Relaxed surfaces of RbY3Hf2O9 (P21/m)

Miller indices refer to the conventional cell with roughly a = 6.2 Å, b = 7.2 Å, c = 18.9 Å, beta = 102.5°. A slab's termination, or an adsorbate's site, needn't be the most stable one. Unless it was free, the lattice is the bulk crystal's, which may come from another functional.

A (10-1) slab (24 Hf, 108 O, 12 Rb and 36 Y atoms), relaxed in r2SCAN+rVV10 with the first 38 atoms held:
180
Lattice="7.2434 0 0 0 18.5732 0 0 0 34.8199" pbc="T T F"
Y 1.811 7.263 15.644
O 3.96 16.326 15.601
O 6.905 16.326 15.601
O 1.811 4.721 15.73
Y 5.433 7.497 15.686
Y 3.628 13.801 16.006
Y 7.238 13.801 16.006
O 1.811 0.349 16.401
O 5.433 0.281 16.481
Hf 1.811 16.864 16.496
O 0.017 8.539 16.611
O 3.605 8.539 16.611
O 3.928 4.051 17
O 6.937 4.051 17
O 1.811 14.854 16.966
Hf 5.433 16.801 16.967
O 5.433 14.743 17.093
Y 0 1.387 17.41
Y 3.622 1.387 17.41
Rb 1.811 10.623 17.388
Rb 5.433 10.725 17.432
O 1.811 6.605 17.727
O 0.306 17.297 17.82
O 3.315 17.297 17.82
Hf 1.811 4.547 17.853
O 5.433 6.494 17.854
O 3.638 12.809 18.209
O 7.227 12.809 18.209
O 1.811 2.493 18.339
Hf 5.433 4.484 18.324
O 5.433 2.426 18.419
Y 0.006 7.547 18.814
Y 3.616 7.547 18.814
Y 1.811 13.851 19.133
O 5.433 16.627 19.09
O 0.339 5.022 19.219
O 3.283 5.022 19.219
Y 5.433 14.085 19.176
Rb 3.76 11.211 7.246
O 2.214 2.576 7.602
Y 1.557 0.605 7.897
O 5.418 3.294 7.932
O 3.696 5.641 8.528
Hf 3.613 3.671 8.63
O 7.097 5.55 8.579
Hf 7.222 3.496 8.746
O 0.045 1.382 8.934
O 5.477 12.154 9.048
O 2.042 12.194 9.073
O 0.112 15.59 9.202
O 3.85 15.561 9.517
O 1.789 4.165 9.644
Y 1.761 6.449 9.589
Y 5.436 6.628 9.641
O 2.226 18.214 9.571
Y 0.122 13.079 9.846
Y 3.768 13.25 10.01
Hf 1.953 16.138 10.22
O 5.356 18.083 10.348
O 3.628 7.763 10.427
Hf 5.766 16.094 10.399
O 3.938 3.106 10.536
O 7.228 7.711 10.458
O 6.851 3.357 10.666
Rb 1.844 9.974 10.819
O 5.687 14.154 10.919
Rb 5.482 10.063 10.964
O 1.855 14.283 10.998
Y 7.103 0.609 11.142
Y 3.648 0.463 11.301
O 0.316 16.859 11.438
Hf 1.761 3.744 11.635
O 5.379 5.735 11.645
O 1.833 5.879 11.633
O 2.906 16.921 11.784
O 1.759 1.678 12.002
Hf 5.335 3.692 12.049
O 0.086 12.083 11.967
O 3.753 12.181 12.03
O 5.431 1.682 12.191
Y 0.001 6.857 12.624
Y 3.615 6.956 12.598
O 5.435 16.061 12.682
O 3.32 4.078 12.908
O 0.281 4.217 12.944
Y 1.849 13.162 12.942
Y 5.494 13.435 12.962
O 5.436 8.179 13.437
O 1.798 8.062 13.496
Hf 0.003 16.5 13.521
O 3.855 18.543 13.526
O 7.051 18.535 13.47
Hf 3.67 16.466 13.584
O 0.197 14.448 13.741
O 3.517 14.42 13.766
Y 1.809 0.823 14.25
O 5.425 3.627 14.211
Rb 0.014 10.324 14.227
Rb 3.649 10.356 14.248
Y 5.45 1.231 14.379
O 1.811 17.005 14.384
O 3.803 6.212 14.774
O 7.057 6.225 14.819
Hf 3.611 4.155 14.988
Hf 7.241 4.166 14.989
O 5.467 12.624 15.106
O 0.206 2.133 15.172
O 3.427 2.124 15.186
O 1.83 12.494 15.177
O 3.827 0.642 19.648
O 7.049 0.65 19.634
O 5.451 8.854 19.643
O 1.846 8.724 19.714
Hf 3.62 17.182 19.831
Hf 7.233 17.193 19.832
O 0.182 15.136 20.046
O 3.435 15.123 20.001
Y 1.829 1.544 20.441
O 5.433 4.343 20.436
Y 5.43 1.952 20.57
Rb 0.027 10.992 20.572
Rb 3.636 11.024 20.592
O 1.803 17.721 20.609
O 3.819 6.9 21.079
O 7.139 6.928 21.054
Hf 0.048 4.882 21.236
O 0.233 2.805 21.294
O 3.43 2.813 21.35
Hf 3.625 4.848 21.299
O 5.419 13.286 21.324
O 1.814 13.169 21.383
Y 1.872 7.913 21.858
Y 5.47 8.186 21.878
O 3.903 17.13 21.876
O 6.941 17.27 21.912
O 1.813 5.287 22.137
Y 7.236 14.392 22.222
Y 3.623 14.491 22.196
O 1.809 1.093 22.629
O 5.38 1.096 22.818
O 0.131 9.167 22.79
Hf 1.713 17.656 22.771
O 3.708 9.265 22.853
O 6.528 4.427 23.036
O 5.455 15.469 23.187
O 1.757 15.613 23.175
Hf 5.382 17.604 23.185
O 3.938 4.489 23.382
Y 0.026 2.312 23.519
Y 3.481 2.166 23.678
O 5.476 7.065 23.821
O 2.065 7.194 23.901
Rb 1.86 11.284 23.856
Rb 5.466 11.374 24.001
O 3.229 17.991 24.154
O 0.317 18.242 24.284
Hf 2.145 5.254 24.421
O 0.007 13.584 24.393
O 3.606 13.637 24.362
O 1.734 3.265 24.472
Hf 5.575 5.21 24.6
Y 0.146 8.098 24.81
Y 3.744 8.269 24.974
O 5.847 3.134 25.249
Y 1.814 14.72 25.179
Y 5.383 14.899 25.231
O 5.411 17.183 25.176
O 0.228 5.787 25.303
O 3.733 5.758 25.618
O 5.664 9.154 25.747
O 1.856 9.194 25.772
O 3.666 1.393 25.886
Hf 3.6 17.852 26.074
O 3.476 15.798 26.241
Hf 7.235 17.677 26.19
O 0.075 15.707 26.292
Y 5.178 2.17 26.923
O 1.797 18.054 26.888
O 5.836 0.199 27.218
Rb 0.138 10.137 27.574

A (120) slab (32 Hf, 144 O, 16 Rb and 48 Y atoms), relaxed in r2SCAN+rVV10 with the first 108 atoms held:
240
Lattice="14.5149 0 0 3.6748 18.5807 0 0 0 29.9181" pbc="T T F"
O 11.171 14.209 12.213
O 7.202 0.048 12.286
O 3.612 0.037 12.473
O 14.482 18.539 12.5
O 0.126 0.013 12.599
Hf 3.835 2.133 12.584
O 5.411 10.359 12.613
O 9.1 10.357 12.597
O 16.341 10.361 12.569
O 12.699 10.517 12.614
Hf 7.244 2.078 12.701
Hf 14.505 2.077 12.707
Hf 10.692 1.993 12.8
O 14.349 4.137 12.809
O 10.905 4.043 12.911
O 3.746 4.173 12.869
O 8.845 14.857 12.886
O 5.645 14.943 13.004
O 7.281 4.1 13.136
O 12.625 1.639 13.387
Rb 3.654 8.172 13.381
Rb 7.259 8.218 13.4
Rb 14.517 8.218 13.4
Rb 10.865 8.264 13.419
O 16.409 14.797 13.413
Y 5.519 17.333 13.351
Y 9.097 17.508 13.4
Y 16.354 17.508 13.4
Y 12.675 17.684 13.45
O 7.237 12.336 13.664
O 8.874 1.493 13.796
O 5.673 1.579 13.914
O 10.772 12.263 13.931
O 3.613 12.393 13.889
O 14.684 12.299 13.991
Hf 3.826 14.443 14
Hf 7.275 14.358 14.099
Hf 14.529 14.359 14.093
O 1.82 5.919 14.186
O 5.418 6.079 14.203
O 9.108 6.077 14.187
O 12.692 6.076 14.231
Hf 10.684 14.303 14.216
O 14.393 16.423 14.202
O 10.906 16.399 14.327
O 3.711 16.478 14.3
O 7.317 16.388 14.514
O 3.348 2.227 14.587
O 14.711 2.299 14.712
O 12.64 13.919 14.748
Y 16.357 11.049 14.761
Y 5.448 11.34 14.815
Y 9.041 11.272 14.821
Y 12.699 11.341 14.805
Y 3.621 4.739 15.103
Y 10.884 4.738 15.113
Y 14.542 4.807 15.097
O 10.943 2.16 15.17
Y 7.226 5.029 15.157
O 8.872 13.78 15.206
O 5.721 13.852 15.331
O 5.427 18.272 15.404
O 9.032 18.181 15.618
O 16.352 18.26 15.591
Hf 12.9 1.775 15.702
O 3.65 10 15.716
O 10.891 10.003 15.687
O 14.476 10.001 15.732
O 7.249 10.16 15.732
O 12.865 18.236 15.717
Hf 1.794 1.72 15.819
Hf 9.055 1.72 15.825
Hf 5.242 1.636 15.918
O 8.899 3.78 15.927
O 5.455 3.686 16.03
O 12.811 3.815 15.987
O 3.395 14.5 16.004
O 14.709 14.585 16.122
O 1.831 3.742 16.254
O 7.175 1.282 16.505
Rb 12.719 7.814 16.499
Rb 1.809 7.861 16.518
Rb 5.415 7.907 16.537
Rb 9.067 7.861 16.518
O 10.958 14.439 16.532
Y 14.584 16.976 16.469
Y 3.647 17.151 16.518
Y 10.904 17.151 16.518
Y 7.225 17.326 16.568
O 16.302 11.979 16.782
O 3.424 1.136 16.915
O 14.738 1.222 17.032
O 5.322 11.906 17.049
O 12.678 12.036 17.007
O 9.234 11.941 17.11
Hf 12.891 14.086 17.118
Hf 9.079 14.001 17.211
Hf 16.34 14.001 17.217
O 10.884 5.561 17.304
O 3.658 5.72 17.305
O 7.242 5.718 17.349
O 14.483 5.721 17.321
Hf 5.233 13.946 17.334
O 8.943 16.066 17.32
O 5.456 16.041 17.445
O 12.776 16.121 17.418
O 16.381 16.03 17.632
O 12.413 1.87 17.705
Rb 5.606 9.186 8.104
O 12.807 6.343 8.31
O 11.03 2.893 8.364
O 5.657 6.497 8.404
O 1.833 6.564 8.371
O 14.558 2.911 8.498
O 4.965 3.858 8.776
Y 6.976 4.948 8.98
Y 14.65 5.354 8.971
Y 3.66 5.683 9.001
O 7.386 2.591 9.13
Y 11.249 5.146 9.061
O 5.52 0.148 9.229
O 12.626 0.171 9.247
O 1.67 0.312 9.336
Hf 12.722 2.222 9.305
O 9.128 0.323 9.549
Hf 5.459 2.12 9.547
O 9.156 4.549 9.514
Hf 9.409 2.342 9.586
Hf 1.521 2.266 9.828
Rb 8.748 8.031 9.804
Rb 12.705 8.466 9.813
O 10.943 15.338 9.777
O 2.011 4.243 9.919
O 14.536 15.335 9.919
O 7.181 9.906 9.952
O 12.802 4.16 10.156
Rb 1.924 8.48 10.197
O 7.367 15.053 10.223
Y 10.957 17.623 10.242
O 3.583 1.742 10.342
Y 14.546 17.725 10.349
Y 7.274 17.956 10.279
Y 3.586 18.051 10.4
O 12.674 12.591 10.572
O 14.237 1.748 10.717
Hf 12.655 14.657 10.725
O 11.19 1.955 10.783
O 5.528 12.69 10.843
O 16.21 12.667 10.823
O 9.114 12.755 10.834
Hf 9.268 14.75 10.915
O 7.197 5.848 10.972
O 10.904 6.291 11.025
Hf 5.563 14.675 11.011
O 5.332 16.746 11.019
O 3.674 6.308 11.141
O 14.599 6.391 11.092
Hf 16.023 14.651 11.226
O 9.1 16.874 11.222
O 16.445 16.719 11.3
O 12.703 16.645 11.419
O 5.662 2.677 11.491
O 8.886 2.679 11.549
Y 7.292 11.282 11.457
O 3.576 14.354 11.558
Y 3.701 11.789 11.783
Y 10.838 11.826 11.816
Y 14.424 11.786 11.835
Y 9.082 5.017 11.923
O 1.871 2.464 12.042
Y 1.825 5.088 12.008
Y 12.7 5.346 12.066
O 14.204 14.12 12.12
Y 5.456 5.269 12.158
O 9.38 1.958 17.798
Y 3.612 10.809 17.761
Y 10.884 10.732 17.852
Y 7.243 10.991 17.91
O 7.197 13.615 17.876
Y 14.501 11.061 17.995
Y 5.368 4.29 18.135
Y 9.159 4.292 18.083
Y 12.745 4.253 18.102
O 5.492 1.724 18.36
O 3.406 13.402 18.427
O 14.698 13.399 18.369
Y 1.777 4.797 18.462
O 14.556 18.014 18.499
O 10.814 17.94 18.619
Hf 7.561 1.428 18.692
O 3.643 17.786 18.696
O 8.985 9.688 18.826
O 5.394 9.771 18.777
Hf 3.505 1.403 18.907
O 12.68 9.788 18.894
O 16.386 10.231 18.946
O 7.412 17.913 18.9
Hf 14.316 1.329 19.004
O 14.47 3.323 19.084
O 3.541 3.389 19.075
O 7.374 3.411 19.095
O 12.394 14.123 19.135
Hf 10.928 1.422 19.193
O 9.346 14.331 19.201
O 10.909 3.488 19.346
Y 9.157 16.608 19.518
O 5.485 14.337 19.576
Y 5.47 16.703 19.639
Y 12.713 16.935 19.569
O 1.702 1.026 19.695
Rb 7.145 7.598 19.721
Y 16.301 17.037 19.677
O 10.781 11.919 19.762
O 9.048 0.744 19.999
O 1.888 6.173 19.966
O 7.058 11.836 19.999
O 12.641 0.74 20.141
Rb 10.878 7.612 20.105
Rb 14.835 8.047 20.114
Hf 7.547 13.812 20.09
Hf 14.174 13.737 20.332
O 14.427 11.53 20.404
Hf 3.609 13.959 20.372
O 14.456 15.756 20.369
Hf 10.861 13.857 20.613
O 7.399 15.767 20.582
O 3.549 15.931 20.689
O 10.958 15.908 20.671
O 16.198 13.487 20.788
Y 5.409 10.396 20.917
Y 8.934 10.724 20.948
Y 12.335 10.933 20.857
Y 16.608 11.131 20.938
O 4.104 12.22 21.143
O 9.025 13.168 21.42
O 7.236 9.514 21.548
O 3.412 9.582 21.514
O 10.776 9.735 21.608
O 12.554 13.186 21.554
Rb 3.462 6.892 21.814

A (110) slab (24 Hf, 108 O, 12 Rb and 36 Y atoms), relaxed in r2SCAN+rVV10 with the first 66 atoms held:
180
Lattice="9.5927 0 0 2.7802 18.7355 0 0 0 29.609" pbc="T T F"
Y 10.253 4.884 12.193
O 2.538 3.694 12.301
O 11.498 13.7 12.267
O 9.706 16.247 12.281
O 6.152 12.086 12.629
O 6.507 1.9 12.726
Y 8.226 11.094 12.845
Hf 6.313 14.137 12.797
O 4.283 14.41 12.888
O 11.619 18.078 12.885
O 4.795 5.515 13.076
Rb 2.736 7.745 13.066
O 10.27 9.974 13.056
Y 4.126 17.112 13.066
O 1.189 1.079 13.243
O 6.226 16.146 13.247
Hf 8.752 1.352 13.335
Y 6.839 4.395 13.286
O 8.558 13.589 13.405
O 8.913 3.403 13.502
O 2.935 11.795 13.83
O 3.567 1.789 13.865
Y 4.812 10.605 13.938
O 8.139 17.978 13.85
Hf 2.744 13.836 14.108
O 6.87 9.614 14.19
O 1.362 5.466 14.302
Rb 8.882 7.586 14.264
Y 10.252 17.079 14.31
Hf 5.458 1.248 14.358
Y 3.439 4.262 14.443
O 2.574 15.882 14.386
O 7.376 0.704 14.83
O 6.555 14.073 14.832
O 5.559 3.246 14.886
O 8.812 11.544 15.032
Y 10.952 10.69 15.177
O 4.808 17.756 15.183
O 10.781 13.26 15.307
Hf 2.197 1.118 15.35
O 7.553 5.269 15.416
Rb 5.471 7.339 15.405
O 3.389 9.408 15.395
Y 6.861 16.706 15.405
O 9.753 1.418 15.503
Hf 8.745 13.56 15.46
Y 9.583 3.988 15.633
O 8.914 15.656 15.627
O 2.129 3.134 15.778
O 5.382 11.432 15.924
O 4.387 0.604 15.979
O 3.565 13.974 15.98
Y 7.503 10.415 16.367
O 11.148 17.531 16.425
Rb 2.06 7.092 16.547
O 9.58 9.212 16.508
Hf 5.484 13.429 16.452
Y 3.47 16.334 16.501
O 4.072 5.064 16.62
Hf 8.198 0.842 16.703
Y 6.129 4.072 16.872
O 7.375 12.888 16.946
O 8.007 2.882 16.98
O 5.583 15.435 16.96
O 2.029 11.275 17.308
O 2.384 1.088 17.405
Rb 6.857 7.491 7.609
O 1.277 2.791 8.088
O 10.253 12.869 8.1
O 8.405 14.972 8.122
O 3.225 0.192 8.162
Hf 10.419 14.955 8.329
O 10.159 16.969 8.44
Y 2.722 11.977 8.512
Y 8.139 18.088 8.497
O 5.378 1.554 8.642
O 9.085 6.122 8.618
O 4.503 10.758 8.59
O 2.926 14.358 8.625
Hf 3.388 2.124 8.861
O 3.473 4.147 8.904
Y 1.328 4.909 8.875
O 7.673 2.794 9.116
O 7.079 12.639 9.209
O 12.335 18.701 9.162
Hf 9.516 1.99 9.381
Rb 3.507 8.364 9.38
Y 8.974 11.53 9.393
Hf 6.94 14.629 9.403
O 11.017 10.504 9.627
O 6.716 16.709 9.618
Y 4.766 17.975 9.67
O 5.74 6.233 9.777
Y 7.651 5.009 9.906
O 1.844 1.493 10.197
O 10.676 15.026 10.243
O 9.747 3.868 10.352
Y 5.531 11.447 10.365
Hf 6.408 1.944 10.517
Rb 9.61 8.134 10.489
O 3.389 12.414 10.499
O 5.279 14.23 10.518
O 8.909 18.522 10.54
Y 11.012 17.632 10.589
O 2.076 6.049 10.729
O 7.565 10.268 10.746
Hf 3.276 14.454 10.669
O 4.272 2.18 10.794
Y 4.246 4.892 10.845
O 3.449 16.505 10.96
O 8.474 1.357 11.206
O 6.243 3.884 11.163
O 7.695 14.768 11.244
O 9.511 12.275 11.287
Y 2.082 11.18 11.745
O 5.679 18.334 11.74
Rb 6.258 7.953 11.79
Hf 9.629 14.283 11.836
Y 7.6 17.163 11.796
O 4.063 9.96 11.908
Hf 2.691 1.706 11.997
O 8.213 5.834 12.013
Y 4.081 10.287 17.406
Hf 2.146 13.32 17.394
Rb 8.288 6.867 17.634
O 9.703 13.73 17.581
O 7.53 17.256 17.579
O 0.773 4.643 17.744
O 6.132 9.077 17.669
Y 9.596 16.145 17.732
Y 2.708 3.523 17.809
Hf 4.552 0.491 17.917
O 4.263 12.823 17.985
O 11.734 15.35 17.983
O 6.644 0.418 18.1
O 4.812 2.555 18.225
O 9.164 0.964 18.487
O 4.105 17.228 18.479
O 8.337 11.016 18.597
Y 10.222 9.825 18.718
O 2.755 8.891 18.934
Hf 8.23 13.015 18.943
Y 6.087 16.128 18.968
O 6.89 4.605 19.085
Rb 4.619 6.669 19.116
Hf 1.35 0.364 19.186
Y 9.071 3.544 19.248
O 8.084 15.147 19.201
O 4.838 10.859 19.5
O 2.346 13.226 19.473
O 1.607 2.396 19.583
O 6.157 18.479 19.636
Y 6.805 9.649 19.669
O 8.716 8.458 19.751
Hf 7.752 0.324 19.908
O 6.525 12.927 19.911
O 10.14 16.964 19.884
Hf 4.566 12.928 19.976
Y 5.721 3.095 20.132
Y 2.692 16.02 20.066
O 4.61 14.971 20.165
O 7.805 2.232 20.496
O 3.869 4.209 20.568
Rb 1.321 6.91 20.632
O 2.807 18.354 20.599
O 5.766 0.775 20.665
O 10.975 10.729 20.716
O 9.238 13.154 20.708
Y 3.557 9.87 20.786
O 10.015 4.473 21.021
O 5.363 8.584 20.975
Hf 11.194 12.712 21.141
Y 9.057 15.435 21.137
Y 2.179 3.249 21.422
Rb 7.421 6.512 21.438
Hf 6.995 18.676 21.437
O 3.567 12.136 21.589
O 11.138 14.8 21.614
O 7.503 16.839 21.857
O 3.122 1.369 22.19
